Relaxed structures from a DFT study of interstitial Na at the I1 stacking fault on (0001) in AlN (P63mc)

They can include metastable forms and reference structures, such as a clean host or a free molecule. Learned potentials proposed many of the starting structures, and made any amorphous part.

A guest at one site (Al132N132Na, charge +1), relaxed in r2SCAN:
265
Lattice="9.3213 -5.3817 0 0 10.7633 0 -1.5536 0.8969 27.4203" pbc="T T T"
N 4.661 -2.691 1.887
N 7.768 -2.691 1.887
N 0.001 0 1.887
N 3.108 0 1.887
N 6.215 0 1.887
N 1.554 2.691 1.887
N 4.661 2.69 1.887
N 7.768 2.691 1.887
N 0.001 5.381 1.887
N 3.108 5.381 1.887
N 6.215 5.381 1.887
N 1.554 8.072 1.887
Al 7.768 -4.485 2.476
Al 3.107 -1.794 2.476
Al 6.215 -1.794 2.476
Al 1.554 0.897 2.476
Al 4.661 0.897 2.476
Al 7.768 0.896 2.476
Al 0.001 3.587 2.476
Al 3.108 3.587 2.476
Al 6.214 3.588 2.476
Al 1.554 6.278 2.476
Al 4.661 6.278 2.476
Al 0.001 8.969 2.476
N 7.768 -4.485 4.374
N 3.107 -1.794 4.374
N 6.215 -1.794 4.374
N 1.554 0.897 4.374
N 4.662 0.896 4.374
N 7.768 0.896 4.374
N 0.001 3.587 4.374
N 3.107 3.587 4.374
N 6.214 3.587 4.374
N 1.554 6.279 4.374
N 4.661 6.278 4.374
N 0.001 8.97 4.374
Al 4.661 -2.691 4.958
Al 7.769 -2.692 4.959
Al 0 0 4.959
Al 3.108 0 4.959
Al 6.215 0 4.959
Al 1.554 2.691 4.959
Al 4.661 2.69 4.959
Al 7.768 2.691 4.958
Al 0.001 5.381 4.959
Al 3.107 5.381 4.959
Al 6.214 5.381 4.959
Al 1.554 8.073 4.959
N 4.661 -2.691 6.857
N 7.769 -2.692 6.86
N 0 0.001 6.86
N 3.108 0.001 6.86
N 6.216 -0.001 6.861
N 1.554 2.691 6.86
N 4.661 2.69 6.86
N 7.768 2.691 6.857
N 0.002 5.381 6.86
N 3.106 5.381 6.86
N 6.214 5.381 6.861
N 1.554 8.073 6.861
Al 3.109 -1.793 7.439
Al 6.215 -1.796 7.439
Al 1.554 0.897 7.44
Al 4.662 0.896 7.442
Al 7.77 0.898 7.439
Al 0.001 3.587 7.44
Al 3.108 3.587 7.44
Al 6.215 3.586 7.439
Al 1.554 6.279 7.442
Al 4.659 6.279 7.439
Al 7.767 6.278 7.442
Al -0.001 8.97 7.439
N 3.111 -1.791 9.341
N 6.216 -1.799 9.341
N 1.554 0.897 9.344
N 4.665 0.894 9.347
N 7.773 0.898 9.341
N 0 3.588 9.344
N 3.108 3.588 9.344
N 6.214 3.583 9.341
N 1.554 6.283 9.347
N 4.657 6.28 9.341
N 7.764 6.276 9.347
N -0.003 8.972 9.341
Al 4.661 -2.691 9.924
Al 7.769 -2.692 9.92
Al 0 0 9.92
Al 3.108 0 9.92
Al 6.224 -0.006 9.913
Al 1.554 2.691 9.921
Al 4.661 2.69 9.92
Al 7.768 2.691 9.924
Al 0.001 5.382 9.92
Al 3.107 5.382 9.92
Al 6.205 5.376 9.913
Al 1.554 8.083 9.913
N 4.661 -2.691 11.833
N 7.771 -2.699 11.829
N -0.005 0.006 11.829
N 3.113 0.006 11.829
N 6.238 -0.014 11.815
N 1.554 2.691 11.826
N 4.658 2.683 11.829
N 7.768 2.691 11.833
N 0.009 5.383 11.829
N 3.099 5.383 11.829
N 6.191 5.368 11.815
N 1.554 8.099 11.815
Al 3.111 -1.785 12.411
Al 6.221 -1.802 12.411
Al 1.554 0.899 12.402
Al 4.691 0.88 12.367
Al 7.778 0.895 12.411
Al 0.002 3.586 12.402
Al 3.105 3.586 12.402
Al 6.208 3.58 12.411
Al 1.554 6.312 12.367
Al 4.651 6.277 12.411
Al 7.739 6.261 12.367
Al -0.003 8.979 12.411
N 3.116 -1.768 14.332
N 6.233 -1.815 14.332
N 4.754 0.843 14.285
N 1.554 0.914 14.337
N 7.795 0.891 14.332
N 0.015 3.579 14.337
N 3.093 3.579 14.337
N 6.196 3.567 14.332
N 7.675 6.224 14.285
N 4.634 6.273 14.332
N 1.554 6.386 14.285
N -0.008 8.995 14.332
Al -0.161 1.7 14.84
Al 3.269 1.7 14.84
Al 1.554 4.671 14.84
Al 1.554 -0.89 14.94
Al 4.69 -0.926 14.938
Al 7.774 -0.901 14.941
Al 6.254 1.783 14.938
Al 4.655 4.481 14.941
Al 7.739 4.456 14.938
Al -0.01 7.215 14.938
Al 3.118 7.215 14.938
Al 6.175 7.164 14.938
Na 1.554 2.691 15.793
N 4.663 -0.9 16.835
N 7.752 -0.888 16.842
N -0.028 1.777 16.831
N 3.136 1.777 16.831
N 6.218 1.793 16.835
N 1.554 4.518 16.831
N 4.677 4.494 16.842
N 7.766 4.482 16.835
N -0.001 7.178 16.835
N 3.109 7.178 16.835
N 6.211 7.175 16.835
N 1.554 9.848 16.842
Al 3.114 -1.799 17.443
Al 6.208 -1.797 17.443
Al 7.767 0.904 17.443
Al 6.222 3.584 17.443
Al 4.662 6.286 17.443
Al -0.006 8.965 17.443
Al 1.554 0.829 17.495
Al 4.679 0.886 17.452
Al -0.058 3.621 17.495
Al 3.166 3.621 17.495
Al 1.554 6.299 17.452
Al 7.75 6.268 17.452
N 3.108 -1.794 19.337
N 6.215 -1.795 19.337
N 4.663 0.895 19.341
N 7.769 0.897 19.337
N 6.215 3.587 19.337
N 1.554 6.281 19.341
N 4.66 6.279 19.337
N 7.766 6.277 19.341
N 0 8.97 19.337
N 1.554 0.892 19.358
N -0.004 3.59 19.358
N 3.112 3.59 19.358
Al 6.213 -3.587 19.945
Al 4.661 -0.899 19.945
Al 6.217 1.795 19.945
Al 7.768 4.482 19.945
Al -0.001 7.177 19.945
Al 3.109 7.177 19.945
Al 7.757 -0.891 19.954
Al -0.006 1.79 19.954
Al 3.114 1.79 19.954
Al 1.554 4.492 19.954
Al 4.672 4.491 19.954
Al 1.554 9.854 19.954
N 6.214 -3.588 21.834
N 4.661 -0.898 21.834
N 7.766 -0.896 21.839
N 0 1.793 21.838
N 3.108 1.793 21.838
N 6.215 1.794 21.834
N 1.554 4.485 21.838
N 4.663 4.486 21.839
N 7.768 4.484 21.834
N 0 7.175 21.834
N 3.108 7.175 21.834
N 1.554 9.864 21.839
Al 3.109 -1.795 22.439
Al 6.213 -1.795 22.439
Al 1.554 0.895 22.439
Al 4.663 0.896 22.438
Al 7.768 0.898 22.439
Al -0.001 3.588 22.439
Al 3.109 3.588 22.439
Al 6.216 3.587 22.439
Al 1.554 6.28 22.438
Al 4.661 6.28 22.439
Al 7.767 6.277 22.438
Al -0.001 8.968 22.439
N 7.768 -4.485 24.328
N 3.108 -1.794 24.329
N 6.214 -1.794 24.329
N 1.554 0.896 24.329
N 4.662 0.896 24.328
N 7.768 0.897 24.329
N 0 3.588 24.329
N 3.108 3.588 24.329
N 6.215 3.587 24.329
N 1.554 6.279 24.328
N 4.661 6.279 24.329
N 0 8.969 24.329
Al 6.215 -3.588 24.927
Al 1.554 -0.898 24.926
Al 4.661 -0.897 24.927
Al 7.768 -0.897 24.926
Al 0 1.793 24.926
Al 3.108 1.793 24.926
Al 6.215 1.794 24.927
Al 1.554 4.485 24.926
Al 4.661 4.485 24.926
Al 7.768 4.484 24.927
Al 0 7.175 24.927
Al 3.108 7.175 24.927
N 6.215 -3.588 26.819
N 1.554 -0.897 26.819
N 4.661 -0.897 26.819
N 7.768 -0.897 26.819
N 0 1.794 26.818
N 3.108 1.794 26.818
N 6.215 1.794 26.819
N 1.554 4.485 26.818
N 4.661 4.484 26.819
N 7.768 4.484 26.819
N 0.001 7.175 26.819
N 3.108 7.175 26.819
Al 3.108 -1.794 27.412
Al 6.215 -1.794 27.412
Al -1.553 0.897 27.412
Al 1.554 0.897 27.412
Al 4.661 0.897 27.412
Al 0 3.588 27.412
Al 3.108 3.587 27.412
Al 6.215 3.588 27.412
Al -1.553 6.278 27.412
Al 1.554 6.278 27.412
Al 4.661 6.278 27.412
Al 0.001 8.969 27.412

A guest at one site (Al132N132Na, charge +1), relaxed in r2SCAN:
265
Lattice="9.3213 -5.3817 0 0 10.7633 0 -1.5536 0.8969 27.4203" pbc="T T T"
N 4.661 -2.691 1.889
N 7.768 -2.691 1.889
N 0 -0.001 1.888
N 3.107 -0.001 1.888
N 6.215 -0.001 1.889
N 1.554 2.69 1.888
N 4.661 2.69 1.888
N 7.768 2.69 1.889
N 0 5.381 1.889
N 3.107 5.381 1.888
N 6.214 5.381 1.889
N 1.554 8.072 1.889
Al 7.768 -4.485 2.482
Al 3.107 -1.794 2.482
Al 6.215 -1.794 2.482
Al 1.554 0.897 2.482
Al 4.661 0.896 2.482
Al 7.768 0.896 2.482
Al 0 3.587 2.482
Al 3.107 3.587 2.482
Al 6.214 3.587 2.482
Al 1.554 6.278 2.482
Al 4.661 6.278 2.482
Al 0 8.969 2.482
N 7.768 -4.485 4.377
N 3.107 -1.794 4.378
N 6.215 -1.794 4.378
N 1.554 0.897 4.377
N 4.661 0.897 4.377
N 7.768 0.896 4.378
N 0.001 3.587 4.377
N 3.107 3.587 4.377
N 6.214 3.587 4.378
N 1.554 6.278 4.377
N 4.661 6.278 4.378
N 0 8.969 4.378
Al 4.661 -2.691 4.966
Al 7.769 -2.691 4.966
Al 0.001 0 4.966
Al 3.107 0 4.966
Al 6.214 0 4.966
Al 1.554 2.69 4.967
Al 4.66 2.69 4.966
Al 7.768 2.69 4.966
Al 0 5.381 4.966
Al 3.107 5.381 4.966
Al 6.215 5.381 4.966
Al 1.554 8.072 4.966
N 4.661 -2.691 6.864
N 7.769 -2.691 6.864
N 0.001 0 6.864
N 3.107 0 6.864
N 6.214 0 6.864
N 1.554 2.69 6.865
N 4.66 2.691 6.864
N 7.768 2.69 6.864
N 0.001 5.38 6.864
N 3.107 5.38 6.864
N 6.215 5.382 6.864
N 1.554 8.071 6.864
Al 7.769 -4.485 7.449
Al 3.107 -1.794 7.447
Al 6.215 -1.794 7.447
Al 4.66 0.897 7.449
Al 7.768 0.896 7.447
Al 6.213 3.587 7.447
Al 1.554 6.277 7.449
Al 4.66 6.277 7.447
Al 0.001 8.97 7.447
Al 1.554 0.898 7.451
Al 0.001 3.587 7.451
Al 3.106 3.587 7.451
N 7.769 -4.485 9.35
N 3.106 -1.793 9.347
N 6.216 -1.794 9.347
N 4.66 0.897 9.35
N 7.769 0.895 9.347
N 6.213 3.587 9.347
N 1.554 6.277 9.35
N 4.66 6.277 9.347
N 0.001 8.971 9.347
N 1.554 0.899 9.353
N 0.002 3.586 9.353
N 3.106 3.586 9.353
Al 4.661 -2.691 9.922
Al 7.769 -2.691 9.932
Al 0.001 0 9.932
Al 3.107 0 9.932
Al 6.214 0 9.927
Al 1.554 2.69 9.939
Al 4.66 2.69 9.932
Al 7.768 2.69 9.922
Al 0.001 5.38 9.932
Al 3.107 5.38 9.932
Al 6.215 5.382 9.927
Al 1.554 8.071 9.927
N 4.661 -2.691 11.82
N 7.769 -2.69 11.837
N 0.001 0 11.837
N 3.106 0 11.837
N 6.212 0.001 11.829
N 4.66 2.691 11.837
N 7.768 2.69 11.82
N 0 5.38 11.837
N 3.108 5.38 11.837
N 6.216 5.382 11.829
N 1.554 8.07 11.829
N 1.554 2.69 11.851
Al 7.768 -4.485 12.414
Al 6.208 -1.794 12.402
Al 1.554 0.892 12.42
Al 4.661 0.896 12.414
Al 7.765 0.902 12.402
Al -0.003 3.589 12.42
Al 3.111 3.589 12.42
Al 6.221 3.587 12.402
Al 1.554 6.278 12.414
Al 4.664 6.283 12.402
Al -0.003 8.964 12.402
Al 3.11 8.964 12.402
N 7.77 -4.484 14.335
N 6.2 -1.793 14.318
N 4.659 0.898 14.335
N 7.759 0.908 14.318
N 6.229 3.589 14.318
N 1.554 6.275 14.335
N 4.67 6.29 14.318
N -0.005 8.956 14.318
N 3.113 8.956 14.318
N 1.554 0.883 14.355
N -0.011 3.594 14.355
N 3.119 3.594 14.355
Al 6.219 -3.58 14.923
Al 4.651 -0.898 14.923
Al 7.733 -0.877 14.889
Al -0.004 1.791 14.929
Al 3.111 1.791 14.929
Al 6.21 1.802 14.923
Al 1.554 4.489 14.929
Al 4.696 4.504 14.889
Al 7.778 4.484 14.923
Al -0.005 7.167 14.923
Al 3.113 7.167 14.923
Al 1.554 9.826 14.889
N 6.232 -3.566 16.831
N 4.633 -0.893 16.831
N 7.673 -0.843 16.79
N 0.015 1.802 16.844
N 3.093 1.802 16.844
N 6.197 1.816 16.831
N 1.554 4.467 16.844
N 4.756 4.539 16.79
N 7.796 4.488 16.831
N -0.01 7.148 16.831
N 3.118 7.148 16.831
N 1.554 9.756 16.79
Al 1.554 0.715 17.319
Al -0.157 3.678 17.319
Al 3.265 3.678 17.319
Al 7.772 -4.483 17.43
Al 6.175 -1.784 17.429
Al 4.657 0.899 17.43
Al 7.739 0.926 17.429
Al 6.254 3.598 17.429
Al 1.554 6.273 17.43
Al 4.69 6.307 17.429
Al -0.01 8.929 17.429
Al 3.118 8.929 17.429
Na 1.554 2.69 18.294
N 6.21 -1.794 19.326
N 1.554 0.862 19.32
N 4.678 0.886 19.331
N 7.766 0.9 19.326
N -0.03 3.605 19.32
N 3.137 3.604 19.32
N 6.219 3.588 19.326
N 1.554 6.298 19.331
N 4.663 6.281 19.326
N 7.751 6.268 19.331
N -0.001 8.965 19.326
N 3.109 8.965 19.326
Al 4.662 -0.905 19.935
Al 7.75 -0.887 19.942
Al 6.222 1.797 19.935
Al 4.678 4.494 19.942
Al 7.767 4.476 19.935
Al -0.006 7.18 19.935
Al 3.114 7.18 19.935
Al 6.207 7.178 19.935
Al 1.554 9.846 19.942
Al -0.059 1.759 19.985
Al 3.167 1.759 19.985
Al 1.554 4.553 19.985
N 6.214 -3.587 21.828
N 4.66 -0.898 21.828
N 7.765 -0.896 21.831
N -0.004 1.791 21.848
N 3.112 1.791 21.848
N 6.214 1.794 21.828
N 1.554 4.489 21.848
N 4.664 4.486 21.831
N 7.769 4.484 21.828
N 0 7.175 21.828
N 3.108 7.175 21.828
N 1.554 9.863 21.831
Al 3.109 -1.796 22.435
Al 6.213 -1.795 22.435
Al 1.554 0.889 22.443
Al 4.672 0.89 22.445
Al 7.768 0.898 22.435
Al -0.006 3.591 22.443
Al 3.114 3.591 22.443
Al 6.216 3.586 22.435
Al 1.554 6.29 22.445
Al 4.661 6.28 22.435
Al 7.757 6.272 22.445
Al -0.001 8.968 22.435
N 3.108 -1.794 24.325
N 6.214 -1.795 24.325
N 1.554 0.896 24.328
N 4.663 0.895 24.33
N 7.768 0.897 24.325
N 0 3.588 24.328
N 3.108 3.588 24.328
N 6.215 3.587 24.325
N 1.554 6.281 24.33
N 4.661 6.279 24.325
N 7.766 6.277 24.33
N 0 8.969 24.325
Al 6.213 -3.588 24.929
Al 4.661 -0.899 24.929
Al 7.766 -0.897 24.928
Al -0.001 1.793 24.929
Al 3.108 1.793 24.929
Al 6.216 1.794 24.929
Al 1.554 4.485 24.929
Al 4.662 4.485 24.928
Al 7.768 4.483 24.929
Al -0.001 7.176 24.929
Al 3.109 7.176 24.929
Al 1.554 9.864 24.928
N 6.214 -3.588 26.819
N 1.554 -0.898 26.818
N 4.661 -0.898 26.819
N 7.768 -0.897 26.818
N 0 1.793 26.819
N 3.108 1.793 26.819
N 6.215 1.794 26.819
N 1.554 4.484 26.819
N 4.661 4.484 26.818
N 7.768 4.484 26.819
N 0 7.175 26.819
N 3.108 7.175 26.819
Al 3.107 -1.794 27.417
Al 6.214 -1.794 27.417
Al -1.554 0.896 27.416
Al 1.554 0.896 27.416
Al 4.661 0.896 27.416
Al 0 3.587 27.416
Al 3.108 3.587 27.416
Al 6.215 3.587 27.417
Al -1.553 6.278 27.417
Al 1.554 6.278 27.416
Al 4.661 6.278 27.417
Al 0 8.969 27.417

A guest at one site (Al132N132Na, charge +1), relaxed in r2SCAN:
265
Lattice="9.3213 -5.3817 0 0 10.7633 0 -1.5536 0.8969 27.4203" pbc="T T T"
N 4.659 -2.691 1.879
N 7.768 -2.689 1.879
N 0.003 0.002 1.879
N 3.107 0.001 1.884
N 6.211 0.002 1.879
N 1.554 2.691 1.884
N 4.66 2.691 1.884
N 7.767 2.692 1.879
N -0.001 5.381 1.879
N 3.107 5.379 1.879
N 6.215 5.381 1.879
N 1.554 8.073 1.879
Al 7.769 -4.484 2.456
Al 3.107 -1.793 2.462
Al 6.213 -1.792 2.456
Al 1.554 0.898 2.466
Al 4.66 0.898 2.466
Al 7.766 0.897 2.456
Al 0 3.588 2.462
Al 3.107 3.587 2.466
Al 6.214 3.588 2.462
Al 1.554 6.278 2.456
Al 4.66 6.278 2.456
Al 0.001 8.971 2.456
N 7.77 -4.484 4.357
N 3.107 -1.794 4.368
N 6.212 -1.791 4.357
N 1.555 0.899 4.375
N 4.658 0.899 4.375
N 7.765 0.898 4.357
N 0 3.588 4.368
N 3.107 3.586 4.375
N 6.214 3.588 4.368
N 1.555 6.276 4.357
N 4.659 6.276 4.357
N 0.001 8.972 4.357
Al 7.761 -2.692 4.933
Al -0.001 0 4.943
Al 6.215 0 4.943
Al 7.774 2.69 4.933
Al -0.002 5.388 4.933
Al 3.107 5.383 4.943
Al 6.216 5.388 4.933
Al 1.549 8.068 4.933
Al 4.664 8.068 4.933
Al 3.107 -0.002 4.951
Al 1.551 2.693 4.951
Al 4.663 2.693 4.951
N 7.754 -2.69 6.835
N 7.781 2.692 6.835
N -0.008 5.394 6.835
N 6.221 5.394 6.835
N 1.547 8.061 6.835
N 4.667 8.061 6.835
N 0 0.001 6.85
N 3.107 -0.012 6.87
N 6.213 0.001 6.85
N 1.543 2.697 6.87
N 4.671 2.697 6.87
N 3.107 5.381 6.85
Al 7.771 -4.476 7.427
Al 6.205 -1.794 7.427
Al 1.549 0.895 7.43
Al 4.665 0.895 7.43
Al 7.764 0.905 7.427
Al -0.034 3.608 7.388
Al 3.107 3.593 7.43
Al 6.248 3.608 7.388
Al 1.548 6.272 7.427
Al 4.665 6.272 7.427
Al 3.107 8.931 7.388
Al 0.008 8.969 7.427
N 7.785 -4.462 9.336
N 6.186 -1.789 9.336
N 1.568 0.906 9.347
N 4.646 0.906 9.347
N 7.75 0.919 9.336
N -0.095 3.643 9.292
N 3.107 3.572 9.347
N 6.309 3.643 9.292
N 1.543 6.253 9.336
N 4.671 6.253 9.336
N 3.107 8.861 9.292
N 0.028 8.974 9.336
Al 3.107 -0.181 9.823
Al 1.396 2.782 9.823
Al 4.818 2.782 9.823
Al 7.728 -2.679 9.933
Al 0.004 0.003 9.935
Al 6.209 0.003 9.935
Al 7.807 2.702 9.933
Al -0.029 5.411 9.933
Al 3.107 5.377 9.935
Al 6.243 5.411 9.933
Al 1.543 8.033 9.933
Al 4.67 8.033 9.933
Na 3.107 1.794 10.799
N 7.763 -2.689 11.83
N 3.107 -0.035 11.826
N 6.231 -0.01 11.836
N 1.523 2.709 11.826
N 4.691 2.709 11.826
N 7.772 2.692 11.83
N -0.003 5.385 11.83
N 3.107 5.402 11.836
N 6.217 5.385 11.83
N 1.552 8.069 11.83
N 4.662 8.069 11.83
N -0.018 10.754 11.836
Al 7.761 -4.48 12.439
Al 6.214 -1.801 12.439
Al 7.774 0.901 12.439
Al -0.018 3.599 12.448
Al 6.232 3.599 12.448
Al 1.546 6.283 12.439
Al 4.667 6.283 12.439
Al 3.107 8.949 12.448
Al 0 8.962 12.439
Al 1.494 0.863 12.491
Al 4.72 0.863 12.491
Al 3.107 3.657 12.491
N 7.768 -4.482 14.343
N 6.212 -1.794 14.343
N 7.767 0.9 14.343
N -0.004 3.591 14.349
N 6.218 3.591 14.349
N 1.552 6.277 14.343
N 4.662 6.277 14.343
N 0.002 8.969 14.343
N 3.107 8.965 14.349
N 1.549 0.895 14.364
N 4.665 0.895 14.364
N 3.107 3.593 14.364
Al 6.214 -3.587 14.961
Al 4.66 -0.907 14.971
Al 7.763 -0.894 14.962
Al -0.009 1.8 14.971
Al 3.107 1.794 14.97
Al 6.223 1.8 14.971
Al 1.544 4.49 14.971
Al 4.67 4.49 14.971
Al 7.772 4.488 14.962
Al 0 7.176 14.961
Al 3.107 7.171 14.962
Al 1.554 9.856 14.971
N 6.214 -3.587 16.851
N 1.554 -0.898 16.856
N 4.66 -0.898 16.856
N 7.766 -0.896 16.852
N -0.001 1.796 16.856
N 3.107 1.794 16.854
N 6.215 1.796 16.856
N 1.552 4.486 16.856
N 4.662 4.486 16.856
N 7.769 4.486 16.852
N 0 7.176 16.851
N 3.107 7.174 16.852
Al 7.766 -4.484 17.455
Al 6.215 -1.794 17.455
Al 1.552 0.897 17.456
Al 4.661 0.897 17.456
Al 7.769 0.897 17.455
Al -0.003 3.59 17.456
Al 3.107 3.589 17.456
Al 6.216 3.59 17.457
Al 1.553 6.28 17.455
Al 4.661 6.28 17.455
Al -0.001 8.969 17.455
Al 3.107 8.967 17.457
N 7.767 -4.484 19.346
N 3.107 -1.794 19.347
N 6.214 -1.794 19.346
N 1.553 0.897 19.346
N 4.661 0.897 19.346
N 7.768 0.897 19.346
N -0.001 3.589 19.347
N 3.107 3.588 19.346
N 6.215 3.589 19.347
N 1.553 6.28 19.346
N 4.661 6.28 19.346
N -0.001 8.97 19.346
Al 6.214 -3.587 19.944
Al 1.553 -0.897 19.944
Al 4.661 -0.897 19.944
Al 7.767 -0.896 19.945
Al -0.001 1.794 19.944
Al 3.107 1.794 19.944
Al 6.214 1.794 19.944
Al 1.553 4.485 19.944
Al 4.661 4.485 19.944
Al 7.768 4.485 19.945
Al 0 7.176 19.944
Al 3.107 7.176 19.945
N 6.214 -3.587 21.838
N 1.553 -0.897 21.837
N 4.66 -0.896 21.837
N 7.767 -0.896 21.838
N 0 1.794 21.837
N 3.107 1.794 21.837
N 6.214 1.794 21.837
N 1.553 4.485 21.837
N 4.66 4.485 21.837
N 7.768 4.485 21.838
N 0 7.176 21.838
N 3.107 7.176 21.838
Al 7.768 -4.484 22.431
Al 3.107 -1.793 22.431
Al 6.214 -1.793 22.431
Al 1.553 0.898 22.43
Al 4.66 0.898 22.431
Al 7.767 0.897 22.431
Al 0 3.588 22.43
Al 3.107 3.588 22.43
Al 6.214 3.588 22.431
Al 1.553 6.279 22.431
Al 4.66 6.279 22.431
Al 0 8.97 22.431
N 7.768 -4.484 24.327
N 3.107 -1.793 24.327
N 6.214 -1.793 24.327
N 1.553 0.898 24.326
N 4.66 0.898 24.327
N 7.767 0.897 24.327
N 0 3.588 24.326
N 3.107 3.588 24.326
N 6.214 3.588 24.327
N 1.553 6.279 24.327
N 4.66 6.279 24.327
N 0 8.97 24.327
Al 6.214 -3.587 24.916
Al 1.553 -0.896 24.916
Al 4.66 -0.896 24.916
Al 7.768 -0.897 24.916
Al 0 1.795 24.916
Al 3.106 1.795 24.916
Al 6.214 1.794 24.916
Al 1.553 4.485 24.916
Al 4.66 4.485 24.916
Al 7.768 4.485 24.916
Al 0 7.176 24.916
Al 3.107 7.176 24.916
N 6.214 -3.587 26.814
N 1.553 -0.895 26.814
N 4.66 -0.896 26.814
N 7.768 -0.897 26.814
N 0.001 1.795 26.814
N 3.106 1.795 26.814
N 6.214 1.794 26.814
N 1.553 4.484 26.814
N 4.659 4.485 26.814
N 7.768 4.485 26.814
N 0 7.176 26.814
N 3.107 7.176 26.814
Al 3.106 -1.793 27.398
Al 6.214 -1.793 27.398
Al -1.552 0.898 27.398
Al 1.553 0.898 27.401
Al 4.659 0.898 27.398
Al 7.767 0.897 27.398
Al 0 3.588 27.401
Al 3.106 3.588 27.401
Al 6.214 3.589 27.398
Al 1.553 6.278 27.398
Al 4.661 6.279 27.398
Al 0 8.97 27.398
